Relaxed surfaces of NiCuZn2 (Fm-3m)

Miller indices refer to the conventional cell with roughly a = 5.8 Å. A slab's termination, or an adsorbate's site, needn't be the most stable one. Unless it was free, the lattice is the bulk crystal's, which may come from another functional.

A (110) slab (5 Cu, 5 Ni and 10 Zn atoms), relaxed in RPBE:
20
Lattice="4.1868 0 0 0 5.921 0 0 0 22.5136" pbc="T T F"
Zn 2.093 1.417 6.937
Zn 2.093 4.504 6.937
Cu 0 2.961 7.144
Ni 0 0 7.248
Ni 2.093 2.961 9.061
Cu 2.093 0 9.166
Zn 0 1.492 9.212
Zn 0 4.429 9.212
Ni 0 0 11.257
Zn 2.093 1.513 11.257
Cu 0 2.961 11.257
Zn 2.093 4.408 11.257
Cu 2.093 0 13.347
Zn 0 1.492 13.302
Zn 0 4.429 13.302
Ni 2.093 2.961 13.453
Ni 0 0 15.265
Cu 0 2.961 15.37
Zn 2.093 1.417 15.577
Zn 2.093 4.504 15.577

A (110) slab with H added as an adsorbate (10 Cu, 1 H, 10 Ni and 20 Zn atoms), relaxed in RPBE with the first 24 atoms held:
41
Lattice="4.1868 5.921 0 -4.1868 5.921 0 0 0 22.5136" pbc="T T F"
Zn -2.093 4.504 5.687
Zn 2.093 4.504 5.687
Zn -2.093 7.338 5.687
Zn 2.093 7.338 5.687
Cu 0 2.961 5.894
Cu 0 8.882 5.894
Ni 0 0 5.998
Ni 0 5.921 5.998
Ni -2.093 2.961 7.811
Ni 2.093 2.961 7.811
Cu -2.093 5.921 7.916
Cu 2.093 5.921 7.916
Zn 0 1.492 7.962
Zn 0 4.429 7.962
Zn 0 7.413 7.962
Zn 0 10.35 7.962
Ni 0 0 10.007
Cu 0 2.961 10.007
Zn -2.093 4.408 10.007
Zn 2.093 4.408 10.007
Ni 0 5.921 10.007
Zn -2.093 7.434 10.007
Zn 2.093 7.434 10.007
Cu 0 8.882 10.007
Zn 0.017 7.417 12.016
Zn 0.016 1.489 12.062
Zn 0.015 4.454 12.087
Cu -2.081 5.931 12.086
Cu 2.112 5.927 12.089
Zn 0.014 10.311 12.064
Ni -2.065 2.94 12.188
Ni -2.087 8.857 12.178
Ni -4.108 5.866 14.012
Cu 0.085 2.977 14.127
Ni 0.078 6.039 14.067
Cu 0.082 8.829 14.147
Zn -2.002 4.49 14.278
Zn 2.154 4.5 14.277
Zn -2.093 7.334 14.316
Zn 2.248 7.337 14.3
H -0.195 7.306 15.071

A (110) slab with H added as an adsorbate (10 Cu, 1 H, 10 Ni and 20 Zn atoms), relaxed in RPBE with the first 24 atoms held:
41
Lattice="4.1868 5.921 0 -4.1868 5.921 0 0 0 22.5136" pbc="T T F"
Zn -2.093 4.504 5.687
Zn 2.093 4.504 5.687
Zn -2.093 7.338 5.687
Zn 2.093 7.338 5.687
Cu 0 2.961 5.894
Cu 0 8.882 5.894
Ni 0 0 5.998
Ni 0 5.921 5.998
Ni -2.093 2.961 7.811
Ni 2.093 2.961 7.811
Cu -2.093 5.921 7.916
Cu 2.093 5.921 7.916
Zn 0 1.492 7.962
Zn 0 4.429 7.962
Zn 0 7.413 7.962
Zn 0 10.35 7.962
Ni 0 0 10.007
Cu 0 2.961 10.007
Zn -2.093 4.408 10.007
Zn 2.093 4.408 10.007
Ni 0 5.921 10.007
Zn -2.093 7.434 10.007
Zn 2.093 7.434 10.007
Cu 0 8.882 10.007
Zn 0 4.445 12.019
Zn 0 7.397 12.019
Zn 0 1.504 12.054
Cu -2.119 5.921 12.104
Cu 2.119 5.921 12.104
Zn 0 10.338 12.054
Ni -2.093 2.961 12.264
Ni 2.093 2.961 12.264
Ni 0 5.921 14.001
Ni 0 0 14.058
Cu 0 3.046 14.092
Cu 0 8.796 14.092
Zn -2.109 4.516 14.333
Zn 2.109 4.516 14.333
Zn -2.109 7.327 14.333
Zn 2.109 7.327 14.333
H 0 0 15.556

A (110) slab with H added as an adsorbate (10 Cu, 1 H, 10 Ni and 20 Zn atoms), relaxed in RPBE with the first 24 atoms held:
41
Lattice="4.1868 5.921 0 -4.1868 5.921 0 0 0 22.5136" pbc="T T F"
Zn -2.093 4.504 5.687
Zn 2.093 4.504 5.687
Zn -2.093 7.338 5.687
Zn 2.093 7.338 5.687
Cu 0 2.961 5.894
Cu 0 8.882 5.894
Ni 0 0 5.998
Ni 0 5.921 5.998
Ni -2.093 2.961 7.811
Ni 2.093 2.961 7.811
Cu -2.093 5.921 7.916
Cu 2.093 5.921 7.916
Zn 0 1.492 7.962
Zn 0 4.429 7.962
Zn 0 7.413 7.962
Zn 0 10.35 7.962
Ni 0 0 10.007
Cu 0 2.961 10.007
Zn -2.093 4.408 10.007
Zn 2.093 4.408 10.007
Ni 0 5.921 10.007
Zn -2.093 7.434 10.007
Zn 2.093 7.434 10.007
Cu 0 8.882 10.007
Zn -0.003 4.436 12.025
Zn -0.003 7.407 12.025
Zn -0.022 1.498 12.062
Cu -2.103 5.921 12.075
Cu 2.111 5.921 12.115
Zn -0.022 10.344 12.062
Ni 2.059 2.935 12.229
Ni 2.059 8.907 12.229
Ni -0.088 5.921 13.989
Cu -0.124 3.035 14.097
Ni 4.091 5.921 14.058
Cu -0.124 8.807 14.097
Zn -2.214 4.496 14.312
Zn 1.996 4.504 14.316
Zn -2.214 7.346 14.312
Zn 1.996 7.338 14.316
H -3.328 5.921 15.298

A (110) slab (10 Cu, 10 Ni and 20 Zn atoms), relaxed in RPBE with the first 24 atoms held:
40
Lattice="4.1868 5.921 0 -4.1868 5.921 0 0 0 22.5136" pbc="T T F"
Zn -2.093 4.504 5.687
Zn 2.093 4.504 5.687
Zn -2.093 7.338 5.687
Zn 2.093 7.338 5.687
Cu 0 2.961 5.894
Cu 0 8.882 5.894
Ni 0 0 5.998
Ni 0 5.921 5.998
Ni -2.093 2.961 7.811
Ni 2.093 2.961 7.811
Cu -2.093 5.921 7.916
Cu 2.093 5.921 7.916
Zn 0 1.492 7.962
Zn 0 4.429 7.962
Zn 0 7.413 7.962
Zn 0 10.35 7.962
Ni 0 0 10.007
Cu 0 2.961 10.007
Zn -2.093 4.408 10.007
Zn 2.093 4.408 10.007
Ni 0 5.921 10.007
Zn -2.093 7.434 10.007
Zn 2.093 7.434 10.007
Cu 0 8.882 10.007
Zn 0.011 1.497 12.051
Zn 0.011 4.425 12.053
Cu -2.083 5.921 12.09
Cu 2.106 5.921 12.09
Zn 0.011 7.416 12.052
Zn 0.011 10.344 12.055
Ni -2.082 2.96 12.2
Ni -2.082 8.881 12.199
Ni -4.151 5.924 14.01
Ni 0.036 5.924 14.013
Cu 0.036 2.959 14.115
Cu 0.036 8.875 14.12
Zn -2.057 4.505 14.316
Zn 2.132 4.504 14.316
Zn -2.056 7.339 14.319
Zn 2.131 7.338 14.318

A (110) slab with S added as an adsorbate (10 Cu, 10 Ni, 1 S and 20 Zn atoms), relaxed in RPBE with the first 24 atoms held:
41
Lattice="4.1868 5.921 0 -4.1868 5.921 0 0 0 22.5136" pbc="T T F"
Zn -2.093 4.504 5.687
Zn 2.093 4.504 5.687
Zn -2.093 7.338 5.687
Zn 2.093 7.338 5.687
Cu 0 2.961 5.894
Cu 0 8.882 5.894
Ni 0 0 5.998
Ni 0 5.921 5.998
Ni -2.093 2.961 7.811
Ni 2.093 2.961 7.811
Cu -2.093 5.921 7.916
Cu 2.093 5.921 7.916
Zn 0 1.492 7.962
Zn 0 4.429 7.962
Zn 0 7.413 7.962
Zn 0 10.35 7.962
Ni 0 0 10.007
Cu 0 2.961 10.007
Zn -2.093 4.408 10.007
Zn 2.093 4.408 10.007
Ni 0 5.921 10.007
Zn -2.093 7.434 10.007
Zn 2.093 7.434 10.007
Cu 0 8.882 10.007
Zn 0 7.408 12.02
Zn 0 10.355 12.036
Zn 0 1.506 12.109
Zn 0 4.4 12.051
Cu -2.095 5.95 12.097
Cu 2.095 5.95 12.097
Ni -2.076 8.846 12.182
Ni 2.076 8.846 12.182
Ni 0 5.948 13.98
Cu 0 8.853 14.093
Ni 0 11.702 14.087
Cu 0 3.122 14.214
Zn -2.087 4.493 14.252
Zn 2.087 4.493 14.252
Zn -2.075 7.357 14.371
Zn 2.075 7.357 14.371
S 0 1.375 15.709

A (110) slab with S added as an adsorbate (10 Cu, 10 Ni, 1 S and 20 Zn atoms), relaxed in RPBE with the first 24 atoms held:
41
Lattice="4.1868 5.921 0 -4.1868 5.921 0 0 0 22.5136" pbc="T T F"
Zn -2.093 4.504 5.687
Zn 2.093 4.504 5.687
Zn -2.093 7.338 5.687
Zn 2.093 7.338 5.687
Cu 0 2.961 5.894
Cu 0 8.882 5.894
Ni 0 0 5.998
Ni 0 5.921 5.998
Ni -2.093 2.961 7.811
Ni 2.093 2.961 7.811
Cu -2.093 5.921 7.916
Cu 2.093 5.921 7.916
Zn 0 1.492 7.962
Zn 0 4.429 7.962
Zn 0 7.413 7.962
Zn 0 10.35 7.962
Ni 0 0 10.007
Cu 0 2.961 10.007
Zn -2.093 4.408 10.007
Zn 2.093 4.408 10.007
Ni 0 5.921 10.007
Zn -2.093 7.434 10.007
Zn 2.093 7.434 10.007
Cu 0 8.882 10.007
Zn -0.132 4.444 12.015
Zn -0.132 7.398 12.015
Zn -0.152 1.472 12.059
Cu -2.237 5.921 12.128
Cu 1.971 5.921 12.103
Zn -0.152 10.37 12.059
Ni 1.925 2.908 12.259
Ni 1.925 8.934 12.259
Ni -0.289 5.921 13.986
Cu -0.317 8.826 14.05
Cu -0.317 3.016 14.05
Ni 3.771 5.921 14.103
Zn 1.751 4.492 14.302
Zn 1.751 7.35 14.302
Zn -2.375 4.405 14.379
Zn -2.375 7.437 14.378
S -3.305 5.921 15.885
